Relaxed surfaces of Ti4Ge3Si (P21/m)

Miller indices refer to the conventional cell with roughly a = 5.0 Å, b = 3.7 Å, c = 13.2 Å, beta = 90.2°. A slab's termination, or an adsorbate's site, needn't be the most stable one. Unless it was free, the lattice is the bulk crystal's, which may come from another functional.

A (014) slab (30 Ge, 10 Si and 40 Ti atoms), relaxed in PBEsol:
80
Lattice="5.0473 0 0 -0.041 19.7782 0 0 0 25.302" pbc="T T F"
Ge 4.231 0.671 7.22
Ge 3.308 5.585 7.208
Ge 4.235 10.567 7.229
Si 3.302 15.495 7.288
Ti 4.45 3.182 7.665
Ti 3.172 8.106 7.668
Ti 4.39 13.08 7.7
Ti 3.15 17.981 7.677
Ge 0.731 8.674 7.758
Ge 1.8 13.644 7.805
Ge 0.707 18.582 7.78
Si 1.831 3.758 7.89
Ti 1.828 1.178 8.101
Ti 0.673 6.072 8.065
Ti 1.84 11.051 8.063
Ti 0.64 15.996 8.068
Ge 3.22 2.817 9.828
Si 3.177 12.707 9.819
Ti 4.412 0.483 9.925
Ti 3.226 5.407 9.9
Ge 4.342 7.791 9.854
Ti 4.34 10.386 9.939
Ti 3.214 15.263 9.904
Ge 4.299 17.668 9.866
Ti 0.642 3.358 10.385
Ti 1.886 8.334 10.396
Ti 0.583 13.265 10.383
Ti 1.839 18.25 10.442
Si 1.75 1.012 10.597
Ge 0.837 5.935 10.583
Ge 1.713 10.898 10.582
Ge 0.826 15.832 10.594
Ge 3.311 0.065 12.278
Ge 4.234 5.033 12.296
Si 3.274 9.954 12.266
Ge 4.199 14.91 12.299
Ti 3.2 2.641 12.397
Ti 4.365 7.619 12.437
Ti 3.199 12.5 12.362
Ti 4.393 17.491 12.436
Ti 0.682 0.638 12.865
Ti 1.847 5.616 12.905
Ti 0.613 10.545 12.866
Ti 1.808 15.536 12.94
Ge 0.813 3.224 13.006
Ge 1.736 8.192 13.024
Ge 0.807 13.126 13.003
Si 1.732 18.082 13.036
Ge 4.211 2.323 14.719
Si 3.297 7.246 14.705
Ge 4.18 12.203 14.708
Ge 3.293 17.137 14.72
Ti 4.405 4.899 14.917
Ti 3.167 9.786 14.861
Ti 4.423 14.771 14.919
Ti 3.12 19.702 14.906
Ge 0.705 0.466 15.448
Ti 1.821 2.85 15.402
Ti 0.635 7.774 15.377
Ge 0.707 10.368 15.436
Ti 1.792 12.772 15.398
Ti 0.666 17.65 15.363
Ge 1.827 5.44 15.474
Si 1.829 15.328 15.483
Ti 4.374 2.185 17.237
Ti 3.22 7.079 17.201
Ti 4.366 12.04 17.234
Ti 3.166 16.984 17.239
Si 3.217 4.499 17.412
Ge 4.299 9.453 17.522
Ge 3.206 14.392 17.497
Ge 4.275 19.361 17.544
Ti 1.876 0.152 17.634
Ti 0.597 5.076 17.637
Ti 1.856 10.054 17.625
Ti 0.616 14.955 17.602
Si 1.704 12.54 18.014
Ge 1.739 2.673 18.094
Ge 0.817 7.586 18.082
Ge 0.771 17.468 18.073

A (100) slab (18 Ge, 6 Si and 24 Ti atoms), relaxed in PBEsol:
48
Lattice="3.6891 0 0 0 13.1691 0 0 0 28.5658" pbc="T T F"
Ge 2.767 0.192 7.403
Ge 2.767 6.704 7.429
Ti 0.922 1.907 7.594
Ti 0.922 8.408 7.594
Ge 2.767 10.166 8.198
Si 2.767 3.573 8.276
Ti 0.922 5.371 8.615
Ti 0.922 12.016 8.609
Ti 2.767 1.165 9.9
Ti 2.767 7.789 9.912
Ge 0.922 2.975 10.015
Si 0.922 9.569 9.959
Ge 0.922 6.262 10.973
Ti 2.767 10.99 11.009
Ge 0.922 12.828 10.986
Ti 2.767 4.424 11.099
Ti 0.922 8.722 12.383
Ti 0.922 2.161 12.452
Ge 2.767 0.341 12.575
Ge 2.767 6.903 12.597
Si 2.767 3.595 13.525
Ge 2.767 10.192 13.474
Ti 0.922 5.362 13.591
Ti 0.922 11.995 13.604
Ti 2.767 1.19 14.962
Ti 2.767 7.823 14.975
Si 0.922 9.59 15.041
Ge 0.922 2.993 15.092
Ge 0.922 6.282 15.969
Ge 0.922 12.844 15.991
Ti 2.767 11.024 16.114
Ti 2.767 4.463 16.183
Ti 0.922 8.761 17.467
Ge 2.767 0.357 17.58
Ti 0.922 2.195 17.557
Ge 2.767 6.923 17.593
Si 2.767 3.616 18.607
Ge 2.767 10.21 18.551
Ti 0.922 5.396 18.654
Ti 0.922 12.019 18.666
Ti 2.767 1.169 19.957
Ti 2.767 7.814 19.951
Si 0.922 9.612 20.29
Ge 0.922 3.019 20.368
Ti 2.767 4.776 20.972
Ti 2.767 11.277 20.972
Ge 0.922 6.481 21.137
Ge 0.922 12.993 21.162

A (012) slab (24 Ge, 8 Si and 32 Ti atoms), relaxed in PBEsol:
64
Lattice="5.0473 0 0 -0.041 15.0951 0 0 0 27.0842" pbc="T T F"
Ge 1.975 4.856 7.646
Ti 4.509 4.034 7.71
Ti 4.507 11.598 7.682
Si 1.965 12.398 7.709
Ge 4.242 1.569 7.897
Ge 4.203 9.126 7.907
Ti 1.865 2.357 8.586
Ti 1.814 9.932 8.628
Ge 0.769 0.019 9.031
Ti 3.182 6.904 9.023
Ti 3.167 14.459 9.002
Ge 0.74 7.606 9.08
Si 3.201 4.473 9.736
Ge 3.206 12.01 9.769
Ti 0.587 5.198 10.047
Ti 0.613 12.728 10.05
Ti 4.349 2.321 10.558
Ti 4.378 9.842 10.57
Ge 1.719 3.024 11.02
Si 1.709 10.574 11.043
Ge 4.256 7.381 11.277
Ge 4.261 14.942 11.255
Ti 1.866 0.537 11.647
Ti 1.823 8.126 11.694
Ti 3.197 5.146 12.177
Ti 3.157 12.735 12.208
Ge 0.751 13.439 12.55
Ge 0.793 5.905 12.558
Si 3.279 2.686 12.897
Ge 3.272 10.24 12.92
Ti 0.621 3.437 13.305
Ti 0.648 10.966 13.315
Ti 4.358 0.523 13.769
Ti 4.385 8.051 13.779
Ge 1.735 1.249 14.164
Si 1.727 8.803 14.187
Ge 4.214 5.584 14.526
Ge 4.214 13.145 14.535
Ti 1.809 6.343 14.907
Ti 1.808 13.849 14.876
Ti 3.183 3.362 15.39
Ti 3.14 10.951 15.437
Ge 0.75 4.108 15.808
Ge 0.704 11.642 15.829
Si 3.297 0.915 16.041
Ge 3.287 8.465 16.064
Ti 0.628 1.647 16.515
Ti 0.657 9.167 16.526
Ti 4.419 6.29 17.037
Ti 4.353 13.856 17.034
Si 1.805 7.015 17.348
Ge 1.759 14.574 17.315
Ge 4.266 3.882 18.004
Ti 1.824 4.585 18.061
Ge 4.238 11.469 18.053
Ti 1.799 12.125 18.082
Ti 3.192 1.557 18.456
Ti 3.141 9.132 18.498
Ge 0.804 2.363 19.177
Ge 0.764 9.92 19.188
Ge 3.032 6.633 19.439
Ti 0.497 7.454 19.374
Si 3.001 14.186 19.375
Ti 0.458 14.986 19.402
